Relaxed structures: CaFI on ZrS2

In the stack, the two sheets are strained by up to about 3% to share a cell.

The stack (Ca22F22I22S32Zr16), relaxed in r2SCAN+rVV10:
114
Lattice="12.9382 0 0 3.9338 14.0019 0 0 0 26.2639" pbc="T T F"
S 10.944 0.597 6.974
S 1.484 1.47 6.976
S 4.965 2.341 6.978
S 8.444 3.215 6.978
S 11.925 4.088 6.977
S 2.467 4.965 6.973
S 5.946 5.841 6.969
S 9.426 6.719 6.967
S 12.907 7.595 6.963
S 3.449 8.471 6.964
S 6.931 9.343 6.964
S 10.413 10.217 6.966
S 13.895 11.094 6.966
S 4.435 11.972 6.968
S 7.917 12.85 6.969
S 11.396 13.726 6.972
Zr 0.001 -0.001 8.444
Zr 0.984 3.501 8.447
Zr 4.463 4.376 8.446
Zr 7.942 5.253 8.442
Zr 11.422 6.129 8.438
Zr 14.904 7.004 8.437
Zr 5.447 7.878 8.434
Zr 8.928 8.75 8.438
Zr 12.409 9.624 8.434
Zr 2.951 10.498 8.437
Zr 6.431 11.375 8.433
Zr 9.912 12.25 8.436
Zr 13.392 13.126 8.439
Zr 3.481 0.875 8.45
Zr 6.962 1.75 8.45
Zr 10.442 2.625 8.451
S 5.476 0.276 9.922
S 8.958 1.155 9.927
S 12.438 2.031 9.929
S 2.981 2.909 9.926
S 6.46 3.787 9.918
S 9.938 4.666 9.909
S 13.417 5.541 9.901
S 3.958 6.415 9.902
S 7.435 7.286 9.908
S 10.92 8.16 9.913
S 14.406 9.034 9.913
S 4.953 9.91 9.907
S 8.435 10.782 9.899
S 11.914 11.655 9.896
S 15.39 12.526 9.901
S 5.928 13.402 9.912
I 2.253 0.815 13.47
I 6.138 2.078 13.467
I 10.026 3.343 13.474
I 13.92 4.615 13.481
I 4.876 5.893 13.48
I 8.762 7.169 13.47
I 12.635 8.441 13.464
I 3.568 9.714 13.47
I 7.45 10.992 13.483
I 11.342 12.271 13.488
I 15.236 13.548 13.482
Ca 8.723 0.808 15.112
Ca 12.608 2.08 15.111
Ca 3.556 3.35 15.11
Ca 7.443 4.624 15.11
Ca 11.33 5.897 15.111
Ca 2.277 7.171 15.111
Ca 6.162 8.443 15.112
Ca 10.048 9.716 15.112
Ca 13.935 10.989 15.113
Ca 4.884 12.263 15.112
Ca 8.771 13.539 15.112
F 0.311 0.17 16.346
F 6.779 0.172 16.347
F 4.197 1.443 16.347
F 10.665 1.444 16.349
F 1.613 2.716 16.349
F 8.082 2.717 16.347
F 5.5 3.987 16.346
F 11.968 3.989 16.347
F 2.918 5.261 16.347
F 9.387 5.26 16.345
F 6.805 6.535 16.347
F 13.273 6.535 16.345
F 4.22 7.807 16.345
F 10.69 7.808 16.346
F 8.106 9.08 16.344
F 14.574 9.08 16.346
F 5.521 10.352 16.348
F 11.992 10.351 16.346
F 9.409 11.625 16.347
F 15.879 11.626 16.345
F 6.826 12.899 16.348
F 13.296 12.898 16.349
Ca 2.254 0.807 17.585
Ca 6.138 2.08 17.585
Ca 10.024 3.351 17.585
Ca 13.912 4.625 17.584
Ca 4.861 5.896 17.585
Ca 8.747 7.17 17.585
Ca 12.632 8.444 17.586
Ca 3.579 9.717 17.585
Ca 7.465 10.99 17.585
Ca 11.352 12.262 17.584
Ca 15.24 13.537 17.585
I 8.722 0.806 19.223
I 12.608 2.08 19.224
I 3.557 3.352 19.224
I 7.442 4.625 19.224
I 11.329 5.898 19.223
I 2.277 7.171 19.223
I 6.163 8.443 19.224
I 10.049 9.716 19.223
I 13.936 10.99 19.223
I 4.883 12.262 19.224
I 8.77 13.535 19.224
